Relaxed structures from a DFT study of these cases:
- an O vacancy with added 2 H near the interface of amorphous HfO2 on amorphous InGaZnO4
- an O vacancy near the interface of amorphous HfO2 on amorphous InGaZnO4

They can include metastable forms and reference structures, such as a clean host or a free molecule. Learned potentials proposed many of the starting structures, and made any amorphous part.

A periodic cell (Ga20H2Hf40In20O159Zn20, charge +4), relaxed in r2SCAN:
261
Lattice="11 0 0 0 11 0 0 0 26.3517" pbc="T T T"
O 6.01 8.454 0.074
In 1.572 9.52 0.186
O 5.255 0.125 0.466
O 4.33 5.815 0.455
O 3.314 8.398 0.657
Ga 0.785 4.314 0.787
O 10.233 5.543 0.766
Zn 5.226 2.076 1.031
In 8.981 2.505 1.081
O 0.133 8.055 1.093
O 7.679 9.871 1.46
Zn 6.974 7.675 1.63
O 7.153 5.539 1.743
In 4.742 9.65 1.823
O 1.788 5.517 1.906
In 9.71 9.671 1.901
O 0.752 10.379 1.946
In 1.896 1.141 2.053
O 6.852 2.524 2.08
Zn 7.243 0.586 2.195
O 0.95 3.023 2.189
O 3.745 2.212 2.287
Ga 8.967 5.651 2.295
In 3.624 6.645 2.308
O 8.781 7.574 2.305
Ga 0.676 6.918 2.461
O 9.191 0.992 2.745
O 9.226 3.826 2.788
O 5.335 7.859 2.779
Zn 2.895 3.828 2.924
Zn 6.224 4.195 2.904
O 3.212 10.537 2.927
O 2.004 7.925 3.159
O 4.522 4.898 3.434
O 5.86 10.947 3.455
O 10.478 6.078 3.614
Ga 1.628 9.692 3.644
Zn 4.235 1.001 3.818
In 0.118 4.016 3.908
O 10.331 9.372 3.961
Zn 8.312 2.501 4.068
O 1.236 0.695 4.183
O 7.712 6.058 4.529
O 2.013 4.152 4.647
In 9.148 7.692 4.563
In 10.211 0.419 4.668
In 5.822 7.247 4.746
O 3.713 6.867 4.92
Ga 6.839 10.442 4.912
O 6.761 3.322 4.963
O 7.304 8.717 4.992
O 10.172 2.725 5.236
O 8.19 0.714 5.323
O 3.735 1.822 5.468
O 2.08 9.481 5.492
In 3.716 4.844 5.567
Ga 7.293 4.853 5.861
Zn 5.436 2.211 6.124
Ga 3.025 8.035 6.126
In 2.041 0.672 6.175
O 5.674 5.643 6.3
O 5.975 0.125 6.399
O 9.938 7.579 6.511
O 10.98 10.792 6.56
O 4.781 8.485 6.737
Zn 0.428 8.844 6.81
Ga 10.626 3.098 7.001
Ga 7.746 0.997 7.167
O 0.095 4.814 7.428
O 8.366 4.896 7.366
O 1.864 7.459 7.418
Ga 4.89 10.143 7.526
O 3.341 4.521 7.599
Ga 9.769 6.132 7.583
O 0.998 1.974 7.671
O 6.477 2.296 7.73
Zn 5.577 6.971 7.735
O 9.205 2.189 7.819
O 3.172 10.761 7.772
Zn 1.784 5.624 8.051
O 8.483 10.636 8.16
In 10.425 0.44 8.509
O 7.245 7.238 8.681
In 7.807 3.499 8.935
O 0.625 9.579 8.873
O 5.775 10.396 9.104
Zn 2.007 2.3 9.239
In 7.609 9.155 9.249
Ga 4.218 4.525 9.29
O 4.573 6.437 9.29
O 10.283 6.691 9.328
Ga 2.409 10.004 9.3
Zn 5.517 1.397 9.472
O 3.932 2.665 9.595
O 3.679 8.897 10.028
O 6.12 4.444 10.087
O 2.47 5.38 10.136
Ga 10.927 8.334 10.053
O 2.174 0.473 10.348
O 7.213 1.942 10.28
O 10.119 0.979 10.503
O 9.096 3.956 10.543
In 6.38 6.566 10.55
Ga 3.212 7.127 10.551
O 9.317 9.047 10.62
Ga 9.696 5.676 10.758
O 1.282 2.775 11.018
O 1.428 7.889 11.051
O 6.568 8.742 11.108
Ga 5 9.823 11.081
In 8.297 0.583 11.349
O 5.119 0.651 11.368
Zn 0.671 0.51 11.603
In 3.429 1.802 11.596
O 8.232 6.373 11.614
Zn 6.797 3.271 11.728
Ga 1.778 4.423 11.652
O 0.053 5.199 11.904
O 4.617 6.692 11.926
O 3.531 3.86 12.187
In 10.027 3.129 12.273
In 8.583 8.387 12.522
O 0.335 9.911 12.642
O 4.324 9.342 12.766
O 7.95 2.098 12.905
Ga 4.543 5.151 12.889
Ga 1.085 8.26 12.907
O 8.166 10.454 13.062
O 6.244 4.427 13.249
O 2.659 0.982 13.348
O 10.775 1.485 13.26
O 10.42 7.441 13.34
O 2.065 6.614 13.377
Zn 5.563 8.144 13.477
O 1.205 3.865 13.613
Zn 7.865 5.697 13.625
O 7.261 7.51 13.828
O 9.456 4.482 13.955
Zn 3.325 10.279 14.025
Zn 10.202 10.647 13.954
Hf 0.238 5.69 14.071
Hf 1.401 2.074 14.439
Hf 7.454 0.937 14.586
O 1.949 8.779 14.673
O 4.295 5.394 14.753
O 5.659 2.196 15.1
Hf 3.048 7.046 15.176
Hf 5.721 4.152 15.406
O 4.796 8.08 15.386
O 8.936 10.827 15.461
O 0.605 0.254 15.625
O 6.055 10.751 15.626
O 7.411 5.151 15.692
O 8.414 2.303 15.769
O 2.891 2.554 15.842
O 1.662 5.652 15.77
O 0.073 2.728 15.941
O 10.204 5.997 15.879
O 3.336 10.654 15.96
Hf 9.353 4.157 16.123
Hf 4.474 1.17 16.453
Hf 1.461 9.673 16.541
Hf 9.944 1.113 16.643
O 7.605 7.831 16.663
Hf 5.983 9.062 16.71
O 10.876 8.326 17.023
O 2.515 7.771 17.116
Hf 1.76 3.319 17.446
Hf 0.624 6.413 17.374
O 5.546 4.332 17.467
O 10.945 4.324 17.589
Hf 7.149 6.07 17.605
O 8.478 4.592 17.927
H 4.654 6.325 17.878
O 5.839 1.319 18.012
O 5.281 7.058 17.992
Hf 9.053 8.78 17.981
O 10.108 10.632 18.005
O 3.436 2.164 18.222
O 7.408 9.951 18.165
O 2.177 10.252 18.294
O 9.284 2.059 18.418
O 2.163 5.108 18.446
O 4.889 9.677 18.366
O 0.974 1.951 18.654
O 8.176 7.126 18.974
Hf 3.349 8.406 19.001
Hf 5.132 2.994 19.094
O 10.685 6.073 19.239
H 7.663 2.654 19.323
Hf 9.998 3.892 19.357
O 1.442 7.881 19.557
Hf 6.139 10.853 19.574
Hf 2.489 0.783 19.654
Hf 9.752 0.576 19.781
O 9.868 8.813 19.88
O 7.008 2.914 20.002
O 3.671 6.807 20.247
O 4.645 1.239 20.314
Hf 1.561 5.899 20.312
O 0.594 0.13 20.566
O 7.989 0.052 20.593
O 8.764 4.894 20.57
O 3.091 9.821 20.556
O 4.403 3.92 20.702
O 0.596 4.109 20.678
Hf 9.303 6.86 20.678
O 9.779 2.308 20.902
Hf 0.675 9.106 21.058
O 2.339 2.03 21.32
O 5.889 9.733 21.316
O 0.11 7.054 21.691
Hf 7.65 3.815 21.932
Hf 4.374 5.704 21.89
O 7.979 7.769 21.869
Hf 0.493 2.439 21.976
O 6.371 5.389 22.032
O 2.294 5.747 22.175
Hf 4.154 2.325 22.317
Hf 7.836 9.751 22.304
Hf 4.071 9.361 22.379
O 10.05 9.579 22.358
O 2.038 8.67 22.545
O 4.122 0.292 22.834
O 6.185 2.572 22.762
O 4.86 7.469 22.931
O 8.597 5.32 23.097
O 4.043 4.215 23.273
O 0.508 0.889 23.389
O 8.68 2.838 23.443
Hf 7.114 6.765 23.52
Hf 1.373 6.969 23.514
O 0.369 3.463 23.661
O 8.456 10.992 23.845
O 7.028 8.808 23.966
O 3.097 2.033 24.199
Hf 10.333 10.37 24.265
O 6.09 0.378 24.513
Hf 9.658 4.325 24.548
O 10.88 6.042 24.538
O 3.851 9.39 24.544
Hf 7.143 2.11 24.642
O 2.861 6.391 24.715
O 5.708 5.895 24.79
O 0.534 8.581 24.815
Hf 4.124 0.363 24.957
Hf 1.162 1.927 25.087
Hf 3.895 4.43 25.278
O 8.271 6.557 25.304
Hf 4.435 7.536 25.415
O 5.36 2.966 25.629
O 9.198 9.235 25.742
Hf 7.253 10.074 25.716
O 0.071 0.354 25.843
O 8.058 3.726 25.772
Hf 10.034 7.319 25.876
O 2.156 3.703 26.012
O 10.624 3.063 26.118
O 7.96 1.058 26.227
Zn 6.885 5.251 26.23
O 2.508 0.563 26.291

A periodic cell (Ga20H2Hf40In20O159Zn20, charge +4), relaxed in r2SCAN:
261
Lattice="11 0 0 0 11 0 0 0 26.3517" pbc="T T T"
O 6.009 8.456 0.077
In 1.614 9.481 0.208
O 4.367 5.779 0.416
O 5.226 0.138 0.457
O 3.347 8.363 0.649
Ga 0.768 4.346 0.791
O 10.231 5.576 0.795
Zn 5.229 2.092 1.026
In 8.978 2.521 1.069
O 0.155 8.055 1.107
O 7.661 9.887 1.47
Zn 6.979 7.688 1.636
O 7.151 5.561 1.743
In 4.756 9.653 1.817
O 1.799 5.529 1.912
In 9.707 9.696 1.894
O 0.753 10.385 1.922
In 1.881 1.155 2.027
O 6.842 2.546 2.083
Zn 7.242 0.61 2.197
O 0.937 3.037 2.18
O 3.73 2.227 2.266
Ga 8.963 5.668 2.309
In 3.642 6.647 2.25
O 8.789 7.595 2.3
Ga 0.691 6.929 2.485
O 9.194 1.006 2.737
O 9.224 3.841 2.787
O 5.334 7.862 2.776
Zn 2.899 3.844 2.92
Zn 6.225 4.213 2.91
O 3.214 10.553 2.893
O 2.03 7.942 3.153
O 4.524 4.925 3.432
O 5.859 10.962 3.457
O 10.485 6.093 3.628
Ga 1.645 9.707 3.637
Zn 4.229 1.018 3.798
In 0.123 4.027 3.906
O 10.339 9.39 3.954
Zn 8.324 2.512 4.066
O 1.247 0.701 4.166
O 7.72 6.07 4.511
O 2.022 4.15 4.647
In 9.153 7.714 4.562
In 10.226 0.432 4.669
In 5.819 7.249 4.737
Ga 6.846 10.454 4.908
O 6.772 3.329 4.964
O 3.716 6.882 4.952
O 7.301 8.725 4.985
O 10.181 2.736 5.233
O 8.207 0.718 5.321
O 3.756 1.83 5.463
O 2.111 9.508 5.488
In 3.715 4.862 5.574
Ga 7.31 4.867 5.849
Zn 5.462 2.211 6.124
Ga 3.047 8.066 6.148
In 2.06 0.683 6.162
O 5.692 5.653 6.301
O 6.004 0.143 6.403
O 9.951 7.605 6.506
O 0.009 10.814 6.564
O 4.804 8.511 6.752
Zn 0.437 8.871 6.816
Ga 10.634 3.131 6.994
Ga 7.784 1.002 7.171
O 8.393 4.904 7.343
O 0.121 4.847 7.399
O 1.878 7.509 7.442
Ga 4.926 10.166 7.539
O 3.344 4.545 7.614
Ga 9.783 6.155 7.578
O 1.014 2.001 7.657
O 6.505 2.296 7.741
Zn 5.649 7.005 7.722
O 9.234 2.198 7.817
O 3.209 10.806 7.779
Zn 1.794 5.668 8.061
O 8.541 10.655 8.17
In 10.466 0.485 8.529
O 7.314 7.252 8.675
In 7.814 3.523 8.932
O 0.653 9.626 8.89
Zn 2.111 2.374 9.139
O 5.833 10.412 9.103
Ga 4.266 4.568 9.287
O 4.637 6.483 9.279
O 10.353 6.722 9.307
In 7.664 9.174 9.257
Ga 2.442 10.053 9.3
Zn 5.579 1.415 9.479
O 3.987 2.697 9.582
O 3.707 8.954 10.05
O 6.147 4.452 10.091
O 2.538 5.449 10.13
Ga 10.974 8.353 10.052
O 2.133 0.522 10.335
O 7.294 1.959 10.307
O 9.285 3.977 10.337
In 6.425 6.581 10.55
Ga 3.276 7.178 10.545
O 10.169 1.036 10.569
O 9.364 9.057 10.627
Ga 9.759 5.695 10.729
O 1.395 2.92 10.917
O 1.47 7.912 11.065
O 6.612 8.755 11.099
Ga 5.055 9.845 11.097
O 5.093 0.684 11.323
In 8.318 0.604 11.465
In 3.408 1.831 11.578
O 8.278 6.338 11.573
Zn 0.723 0.307 11.651
Ga 1.902 4.549 11.684
In 10.423 2.991 11.797
Zn 6.704 3.179 11.784
O 0.109 5.178 11.868
O 4.654 6.719 11.926
O 3.61 3.882 12.172
In 8.621 8.34 12.52
O 0.282 9.815 12.707
O 4.426 9.393 12.806
Ga 4.592 5.187 12.907
Ga 1.091 8.174 12.928
O 7.593 1.912 13.001
O 8.228 10.371 13.105
O 10.71 1.475 13.191
O 2.552 0.922 13.261
O 6.257 4.411 13.259
O 10.434 7.346 13.322
O 2.099 6.516 13.361
Zn 5.595 8.143 13.547
O 1.247 3.8 13.566
Zn 7.912 5.622 13.588
O 7.276 7.427 13.78
O 9.474 4.432 13.947
Zn 3.302 10.259 14.003
Zn 10.131 10.631 13.984
Hf 0.212 5.591 14.055
Hf 1.333 2.022 14.421
Hf 7.345 0.867 14.683
O 1.948 8.698 14.655
O 4.295 5.348 14.768
O 5.572 2.142 15.168
Hf 3.045 6.979 15.213
Hf 5.719 4.104 15.419
O 4.788 8.02 15.425
O 8.858 10.771 15.539
O 0.51 0.197 15.585
O 7.407 5.118 15.669
O 5.947 10.682 15.706
O 8.341 2.267 15.807
O 2.813 2.467 15.833
O 1.652 5.579 15.785
O 0.019 2.679 15.924
O 10.191 5.973 15.863
O 3.234 10.627 15.925
Hf 9.325 4.112 16.067
Hf 4.409 1.102 16.496
Hf 1.416 9.643 16.506
O 7.622 7.823 16.646
Hf 9.876 1.079 16.66
Hf 5.953 8.983 16.807
O 10.836 8.304 17.032
O 2.455 7.764 17.126
Hf 0.57 6.379 17.345
Hf 1.727 3.307 17.421
O 5.57 4.282 17.463
O 10.918 4.301 17.56
Hf 7.174 6.04 17.567
O 8.478 4.551 17.899
O 5.808 1.302 18.04
O 5.421 7.084 18.01
Hf 9.026 8.76 18.004
O 10.058 10.621 18.042
O 3.397 2.153 18.222
O 7.343 9.889 18.234
O 2.083 10.271 18.279
O 9.237 2.035 18.436
O 4.799 9.725 18.383
O 2.123 5.075 18.463
O 0.927 1.989 18.68
H 4.927 6.761 18.803
O 8.211 7.084 18.958
Hf 3.222 8.503 19.002
Hf 5.106 2.998 19.074
O 10.674 6.06 19.241
H 7.625 2.64 19.324
Hf 9.974 3.868 19.326
O 1.411 7.879 19.643
Hf 6.09 10.865 19.602
Hf 2.432 0.812 19.678
Hf 9.7 0.573 19.806
O 9.839 8.799 19.916
O 6.968 2.876 20.009
O 3.794 6.867 20.137
O 4.588 1.258 20.334
Hf 1.522 5.868 20.283
O 8.703 4.866 20.497
O 0.541 0.149 20.594
O 7.942 0.056 20.622
O 3.023 9.879 20.57
O 4.387 3.953 20.678
O 0.536 4.127 20.716
Hf 9.272 6.815 20.709
O 9.719 2.318 20.92
Hf 0.596 9.117 21.103
O 2.293 2.067 21.326
O 5.839 9.762 21.357
O 0.063 7.054 21.736
Hf 4.393 5.744 21.848
O 7.934 7.796 21.838
Hf 7.647 3.799 21.9
Hf 0.439 2.449 21.989
O 6.381 5.39 22.037
O 2.328 5.839 22.119
Hf 4.128 2.359 22.302
Hf 7.803 9.766 22.33
Hf 4.025 9.394 22.39
O 9.998 9.601 22.4
O 1.999 8.704 22.567
O 6.163 2.576 22.75
O 4.053 0.329 22.846
O 4.82 7.495 22.93
O 8.675 5.369 22.977
O 4.032 4.261 23.235
O 0.507 0.896 23.404
O 8.649 2.887 23.451
Hf 7.159 6.756 23.504
Hf 1.371 6.987 23.507
O 0.331 3.486 23.665
O 8.43 0.018 23.881
O 7.043 8.787 23.992
O 3.098 2.111 24.223
Hf 10.313 10.407 24.313
O 6.065 0.376 24.499
O 3.85 9.409 24.548
Hf 7.127 2.114 24.633
Hf 9.605 4.403 24.555
O 10.916 6.06 24.577
O 2.859 6.394 24.712
O 5.737 5.92 24.756
O 0.533 8.62 24.843
Hf 4.097 0.4 24.952
Hf 1.111 1.977 25.088
Hf 3.86 4.411 25.241
O 8.338 6.462 25.251
Hf 4.46 7.534 25.358
O 5.35 2.97 25.616
Hf 7.228 10.089 25.726
O 8.022 3.741 25.769
O 9.181 9.234 25.771
O 10.954 0.476 25.863
Hf 10.049 7.334 25.897
O 2.129 3.723 26.017
O 10.591 3.138 26.111
O 7.91 1.078 26.247
Zn 6.815 5.235 26.248
O 2.447 0.542 26.253

A periodic cell (Ga20H2Hf40In20O159Zn20, charge +4), relaxed in HSE06:
261
Lattice="11 0 0 0 11 0 0 0 26.3517" pbc="T T T"
O 5.991 8.486 0.079
In 1.542 9.561 0.18
O 4.308 5.848 0.428
O 5.25 0.147 0.47
O 3.287 8.439 0.622
Ga 0.779 4.318 0.793
O 10.245 5.563 0.768
Zn 5.213 2.095 1.035
In 8.952 2.526 1.087
O 0.11 8.082 1.095
O 7.722 9.889 1.433
Zn 6.971 7.693 1.626
O 7.156 5.561 1.735
In 4.728 9.655 1.788
O 1.787 5.531 1.904
In 9.719 9.661 1.931
O 0.758 10.391 1.966
In 1.902 1.156 2.067
O 6.84 2.541 2.076
Zn 7.248 0.591 2.194
O 0.967 3.039 2.2
O 3.741 2.225 2.308
Ga 8.97 5.666 2.288
In 3.618 6.66 2.27
O 8.771 7.582 2.326
Ga 0.674 6.931 2.448
O 9.179 1.03 2.768
O 9.235 3.849 2.776
O 5.313 7.874 2.759
Zn 2.911 3.847 2.943
Zn 6.233 4.219 2.906
O 3.231 10.551 2.909
O 2.012 7.932 3.136
O 4.528 4.947 3.437
O 5.889 10.945 3.463
O 10.487 6.089 3.606
Ga 1.675 9.701 3.631
Zn 4.261 1 3.815
In 0.133 4.04 3.902
O 10.291 9.381 3.974
Zn 8.346 2.51 4.078
O 1.247 0.693 4.186
O 7.702 6.061 4.519
In 9.133 7.692 4.568
In 10.232 0.416 4.673
O 2.025 4.176 4.658
In 5.819 7.237 4.708
O 3.726 6.911 4.949
Ga 6.861 10.439 4.921
O 6.787 3.32 4.978
O 7.284 8.703 4.988
O 10.198 2.749 5.227
O 8.226 0.691 5.345
O 3.77 1.781 5.488
O 2.109 9.5 5.478
In 3.7 4.909 5.58
Ga 7.295 4.865 5.859
Zn 5.479 2.194 6.132
In 2.064 0.662 6.164
Ga 3.054 8.081 6.158
O 5.681 5.662 6.29
O 6.021 0.126 6.414
O 9.945 7.568 6.496
O 0.012 10.798 6.567
O 4.792 8.516 6.775
Zn 0.426 8.848 6.8
Ga 10.645 3.111 6.992
Ga 7.797 0.985 7.182
O 0.114 4.826 7.415
O 8.374 4.902 7.354
O 1.87 7.498 7.419
Ga 4.929 10.168 7.548
O 3.352 4.566 7.612
Ga 9.78 6.132 7.583
O 1.019 1.98 7.65
Zn 5.644 7.008 7.723
O 9.246 2.186 7.819
O 6.524 2.276 7.754
O 3.205 10.787 7.779
Zn 1.788 5.665 8.062
O 8.544 10.647 8.195
In 10.467 0.465 8.52
O 7.298 7.27 8.687
In 7.816 3.51 8.935
O 0.655 9.617 8.9
Zn 2.138 2.354 9.119
O 5.835 10.406 9.108
Ga 4.266 4.575 9.292
O 4.641 6.48 9.291
O 10.342 6.704 9.313
In 7.663 9.174 9.275
Ga 2.441 10.049 9.304
Zn 5.596 1.413 9.493
O 3.999 2.707 9.578
Ga 10.974 8.334 10.046
O 6.157 4.456 10.088
O 2.547 5.456 10.146
O 3.698 8.954 10.068
O 2.137 0.523 10.329
O 7.31 1.962 10.329
O 9.282 3.973 10.331
In 6.427 6.582 10.546
O 10.175 1.02 10.557
Ga 3.286 7.177 10.56
O 9.368 9.028 10.625
Ga 9.748 5.687 10.742
O 1.43 2.933 10.896
O 1.466 7.905 11.064
O 6.609 8.755 11.099
Ga 5.056 9.847 11.1
O 5.073 0.685 11.314
In 8.338 0.637 11.496
In 3.408 1.839 11.569
O 8.266 6.332 11.572
Zn 0.735 0.291 11.652
In 10.476 2.966 11.706
Ga 1.913 4.558 11.699
Zn 6.71 3.194 11.795
O 0.099 5.147 11.867
O 4.662 6.713 11.932
O 3.619 3.879 12.175
In 8.623 8.344 12.508
O 0.292 9.812 12.716
O 4.439 9.406 12.81
Ga 4.596 5.184 12.912
Ga 1.081 8.165 12.921
O 7.557 1.901 13.02
O 8.256 10.373 13.094
O 2.541 0.94 13.244
O 10.711 1.502 13.16
O 6.258 4.421 13.279
O 10.43 7.335 13.304
O 2.091 6.513 13.353
O 1.261 3.813 13.565
Zn 7.907 5.644 13.608
Zn 5.602 8.155 13.556
O 7.292 7.454 13.775
O 9.462 4.46 13.99
Zn 3.291 10.272 13.984
Zn 10.136 10.645 13.982
Hf 0.201 5.585 14.056
Hf 1.322 2.034 14.41
O 1.948 8.695 14.646
Hf 7.339 0.88 14.707
O 4.291 5.349 14.768
O 5.568 2.154 15.198
Hf 3.038 6.98 15.202
Hf 5.715 4.114 15.431
O 4.787 8.011 15.427
O 8.857 10.794 15.541
O 0.502 0.205 15.581
O 7.397 5.128 15.694
O 5.937 10.691 15.709
O 8.342 2.28 15.822
O 2.798 2.461 15.836
O 1.644 5.594 15.777
O 0.019 2.693 15.918
O 10.195 5.982 15.88
O 3.227 10.637 15.91
Hf 9.319 4.131 16.084
Hf 4.397 1.106 16.504
Hf 1.425 9.646 16.49
O 7.607 7.828 16.648
Hf 9.878 1.098 16.663
Hf 5.943 8.989 16.806
O 10.841 8.316 17.026
O 2.457 7.771 17.112
Hf 0.575 6.384 17.345
Hf 1.718 3.303 17.419
O 5.565 4.297 17.473
O 10.911 4.296 17.57
Hf 7.161 6.047 17.577
O 8.473 4.575 17.926
O 5.805 1.31 18.046
O 5.416 7.1 18.036
Hf 9.023 8.774 17.976
O 10.032 10.634 18.038
O 3.401 2.162 18.219
O 7.328 9.887 18.224
O 2.088 10.259 18.271
O 9.244 2.05 18.443
O 2.113 5.081 18.447
O 4.787 9.736 18.373
O 0.938 1.96 18.654
H 4.929 6.773 18.827
O 8.213 7.107 18.945
Hf 3.223 8.495 18.989
Hf 5.109 2.998 19.083
O 10.675 6.057 19.236
H 7.628 2.658 19.34
Hf 9.963 3.886 19.343
O 1.412 7.871 19.614
Hf 6.087 10.861 19.591
Hf 2.429 0.807 19.664
Hf 9.699 0.58 19.805
O 9.847 8.812 19.89
O 6.975 2.918 20.014
O 3.78 6.856 20.134
O 4.596 1.261 20.329
Hf 1.523 5.866 20.276
O 0.544 0.15 20.581
O 7.939 0.052 20.61
O 8.74 4.897 20.566
O 3.011 9.868 20.563
O 4.383 3.943 20.688
O 0.551 4.116 20.7
Hf 9.286 6.862 20.668
O 9.737 2.32 20.914
Hf 0.623 9.117 21.076
O 2.298 2.047 21.32
O 5.842 9.745 21.333
O 0.075 7.06 21.706
Hf 7.633 3.822 21.931
Hf 4.374 5.735 21.856
O 7.96 7.774 21.866
Hf 0.451 2.442 21.983
O 6.362 5.41 22.03
O 2.315 5.829 22.112
Hf 4.129 2.35 22.302
Hf 7.793 9.749 22.311
Hf 4.029 9.39 22.385
O 10.015 9.585 22.363
O 2.001 8.698 22.555
O 4.097 0.323 22.841
O 6.156 2.602 22.773
O 4.813 7.494 22.918
O 8.583 5.319 23.096
O 4.015 4.25 23.247
O 0.469 0.906 23.402
O 8.646 2.851 23.455
Hf 7.113 6.768 23.517
Hf 1.352 6.984 23.495
O 0.342 3.465 23.67
O 8.431 10.973 23.851
O 6.993 8.806 23.966
O 3.071 2.059 24.193
Hf 10.31 10.365 24.259
O 6.077 0.405 24.518
O 10.876 6.042 24.533
O 3.844 9.424 24.532
Hf 9.641 4.335 24.552
Hf 7.106 2.146 24.654
O 2.851 6.407 24.692
O 5.696 5.926 24.781
O 0.523 8.574 24.812
Hf 4.114 0.396 24.956
Hf 1.149 1.937 25.09
Hf 3.861 4.464 25.249
O 8.278 6.553 25.294
Hf 4.421 7.566 25.39
O 5.329 2.996 25.629
O 9.183 9.221 25.699
Hf 7.257 10.095 25.703
O 0.105 0.308 25.837
O 8.045 3.743 25.779
Hf 10.037 7.328 25.864
O 2.133 3.727 25.998
O 10.608 3.059 26.135
O 7.953 1.083 26.217
Zn 6.874 5.272 26.222
O 2.51 0.606 26.303
